Relaxed crystal structures

Y2NiBi2 (R3m), relaxed in HSE06+D3:
{"group": "R3m", "cell": {"a": 4.443, "c": 43.122}, "sites": [["Bi", "3a", 0, 0, 0], ["Bi", "3a", 0, 0, 0.2496], ["Bi", "3a", 0, 0, 0.5019], ["Bi", "3a", 0, 0, 0.7522], ["Y", "3a", 0, 0, 0.1286], ["Y", "3a", 0, 0, 0.3759], ["Y", "3a", 0, 0, 0.6228], ["Y", "3a", 0, 0, 0.8759], ["Ni", "3a", 0, 0, 0.0642], ["Ni", "3a", 0, 0, 0.3132]]}

Sc2NiBi2 (R3m), relaxed in HSE06+D3:
{"group": "R3m", "cell": {"a": 4.265, "c": 41.039}, "sites": [["Bi", "3a", 0, 0, 0], ["Bi", "3a", 0, 0, 0.248], ["Bi", "3a", 0, 0, 0.5017], ["Bi", "3a", 0, 0, 0.7538], ["Sc", "3a", 0, 0, 0.1293], ["Sc", "3a", 0, 0, 0.3763], ["Sc", "3a", 0, 0, 0.6222], ["Sc", "3a", 0, 0, 0.8753], ["Ni", "3a", 0, 0, 0.0645], ["Ni", "3a", 0, 0, 0.3124]]}

YMgNiBi2 (R3m), relaxed in HSE06+D3:
{"group": "R3m", "cell": {"a": 4.299, "c": 43.195}, "sites": [["Bi", "3a", 0, 0, 0], ["Bi", "3a", 0, 0, 0.2522], ["Bi", "3a", 0, 0, 0.5008], ["Bi", "3a", 0, 0, 0.7476], ["Y", "3a", 0, 0, 0.1264], ["Mg", "3a", 0, 0, 0.3736], ["Mg", "3a", 0, 0, 0.6222], ["Y", "3a", 0, 0, 0.8766], ["Ni", "3a", 0, 0, 0.0607], ["Ni", "3a", 0, 0, 0.312]]}

Y2Mg2NiCuBi4 (R3m), relaxed in HSE06+D3:
{"group": "R3m", "cell": {"a": 4.341, "c": 43.262}, "sites": [["Bi", "3a", 0, 0, 0], ["Bi", "3a", 0, 0, 0.2494], ["Bi", "3a", 0, 0, 0.4996], ["Bi", "3a", 0, 0, 0.7475], ["Y", "3a", 0, 0, 0.1255], ["Mg", "3a", 0, 0, 0.3747], ["Mg", "3a", 0, 0, 0.6189], ["Y", "3a", 0, 0, 0.875], ["Ni", "3a", 0, 0, 0.0605], ["Cu", "3a", 0, 0, 0.3113]]}

Y3MgNi2Bi4 (R3m), relaxed in HSE06+D3:
{"group": "R3m", "cell": {"a": 4.376, "c": 43.331}, "sites": [["Bi", "3a", 0, 0, 0], ["Bi", "3a", 0, 0, 0.2539], ["Bi", "3a", 0, 0, 0.5042], ["Bi", "3a", 0, 0, 0.7538], ["Y", "3a", 0, 0, 0.1306], ["Y", "3a", 0, 0, 0.377], ["Mg", "3a", 0, 0, 0.6237], ["Y", "3a", 0, 0, 0.8793], ["Ni", "3a", 0, 0, 0.0652], ["Ni", "3a", 0, 0, 0.3138]]}

Lu2Mg2NiCuBi4 (R3m), relaxed in HSE06+D3:
{"group": "R3m", "cell": {"a": 4.328, "c": 42.629}, "sites": [["Bi", "3a", 0, 0, 0], ["Bi", "3a", 0, 0, 0.2479], ["Bi", "3a", 0, 0, 0.4993], ["Bi", "3a", 0, 0, 0.7489], ["Lu", "3a", 0, 0, 0.126], ["Mg", "3a", 0, 0, 0.3752], ["Mg", "3a", 0, 0, 0.6185], ["Lu", "3a", 0, 0, 0.8742], ["Ni", "3a", 0, 0, 0.0615], ["Cu", "3a", 0, 0, 0.3108]]}

Sm2Mg2NiCuBi4 (R3m), relaxed in HSE06+D3:
{"group": "R3m", "cell": {"a": 4.36, "c": 43.906}, "sites": [["Bi", "3a", 0, 0, 0], ["Bi", "3a", 0, 0, 0.251], ["Bi", "3a", 0, 0, 0.4998], ["Bi", "3a", 0, 0, 0.7461], ["Sm", "3a", 0, 0, 0.1248], ["Mg", "3a", 0, 0, 0.3743], ["Mg", "3a", 0, 0, 0.6195], ["Sm", "3a", 0, 0, 0.8757], ["Ni", "3a", 0, 0, 0.0596], ["Cu", "3a", 0, 0, 0.3119]]}

MgCuBi (F-43m), relaxed in HSE06+D3:
{"group": "F-43m", "cell": {"a": 6.235}, "sites": [["Bi", "4a", 0, 0, 0], ["Mg", "4b", 0.5, 0.5, 0.5], ["Cu", "4c", 0.25, 0.25, 0.25]]}

Sm2Mg2NiCuBi4 (P3m1), relaxed in HSE06+D3:
{"group": "P3m1", "cell": {"a": 4.573, "c": 14.944}, "sites": [["Sm", "1a", 0, 0, 0], ["Sm", "1a", 0, 0, 0.4989], ["Bi", "1b", "1/3", "2/3", 0.125], ["Bi", "1b", "1/3", "2/3", 0.6282], ["Bi", "1c", "2/3", "1/3", 0.3817], ["Bi", "1c", "2/3", "1/3", 0.8834], ["Ni", "1c", "2/3", "1/3", 0.083], ["Cu", "1c", "2/3", "1/3", 0.5874], ["Mg", "1b", "1/3", "2/3", 0.3098], ["Mg", "1b", "1/3", "2/3", 0.8132]]}

Sm2Mg2NiCuBi4 (Pmm2), relaxed in HSE06+D3:
{"group": "Pmm2", "cell": {"a": 4.317, "b": 4.471, "c": 12.53}, "sites": [["Bi", "1a", 0, 0, 0], ["Mg", "1d", 0.5, 0.5, -0.0091], ["Bi", "1d", 0.5, 0.5, 0.2505], ["Mg", "1a", 0, 0, 0.243], ["Bi", "1a", 0, 0, 0.4862], ["Sm", "1d", 0.5, 0.5, 0.5081], ["Bi", "1d", 0.5, 0.5, 0.7572], ["Sm", "1a", 0, 0, 0.748], ["Cu", "1b", 0, 0.5, 0.1198], ["Ni", "1c", 0.5, 0, 0.3621]]}

Dy2Mg2NiCuBi4 (R3m), relaxed in HSE06+D3:
{"group": "R3m", "cell": {"a": 4.337, "c": 43.143}, "sites": [["Bi", "3a", 0, 0, 0], ["Bi", "3a", 0, 0, 0.2492], ["Bi", "3a", 0, 0, 0.4996], ["Bi", "3a", 0, 0, 0.7478], ["Dy", "3a", 0, 0, 0.1255], ["Mg", "3a", 0, 0, 0.3749], ["Mg", "3a", 0, 0, 0.6189], ["Dy", "3a", 0, 0, 0.8748], ["Ni", "3a", 0, 0, 0.0608], ["Cu", "3a", 0, 0, 0.3113]]}

Dy2Mg2NiCuBi4 (R3m), relaxed in HSE06+D3:
{"group": "R3m", "cell": {"a": 4.352, "c": 85.44}, "sites": [["Bi", "3a", 0, 0, 0], ["Bi", "3a", 0, 0, 0.3754], ["Bi", "3a", 0, 0, 0.7489], ["Bi", "3a", 0, 0, 0.1246], ["Bi", "3a", 0, 0, 0.4986], ["Bi", "3a", 0, 0, 0.8748], ["Bi", "3a", 0, 0, 0.2499], ["Bi", "3a", 0, 0, 0.625], ["Mg", "3a", 0, 0, 0.6847], ["Mg", "3a", 0, 0, 0.0628], ["Mg", "3a", 0, 0, 0.4363], ["Mg", "3a", 0, 0, 0.8127], ["Dy", "3a", 0, 0, 0.1878], ["Dy", "3a", 0, 0, 0.5625], ["Dy", "3a", 0, 0, 0.9373], ["Dy", "3a", 0, 0, 0.3124], ["Cu", "3a", 0, 0, 0.0311], ["Ni", "3a", 0, 0, 0.4059], ["Cu", "3a", 0, 0, 0.7806], ["Ni", "3a", 0, 0, 0.1554]]}

Dy2Mg2NiCuBi4 (Pmm2), relaxed in HSE06+D3:
{"group": "Pmm2", "cell": {"a": 4.312, "b": 4.379, "c": 24.792}, "sites": [["Bi", "1a", 0, 0, 0], ["Bi", "1d", 0.5, 0.5, 0.1269], ["Bi", "1a", 0, 0, 0.2454], ["Bi", "1d", 0.5, 0.5, 0.374], ["Bi", "1a", 0, 0, 0.497], ["Bi", "1d", 0.5, 0.5, 0.6271], ["Bi", "1a", 0, 0, 0.7491], ["Bi", "1d", 0.5, 0.5, 0.8764], ["Mg", "1d", 0.5, 0.5, 0.9939], ["Mg", "1a", 0, 0, 0.1236], ["Mg", "1d", 0.5, 0.5, 0.247], ["Mg", "1a", 0, 0, 0.3751], ["Dy", "1d", 0.5, 0.5, 0.5037], ["Dy", "1a", 0, 0, 0.6251], ["Dy", "1d", 0.5, 0.5, 0.7515], ["Dy", "1a", 0, 0, 0.8734], ["Cu", "1b", 0, 0.5, 0.0609], ["Ni", "1c", 0.5, 0, 0.1854], ["Cu", "1b", 0, 0.5, 0.31], ["Ni", "1c", 0.5, 0, 0.434]]}
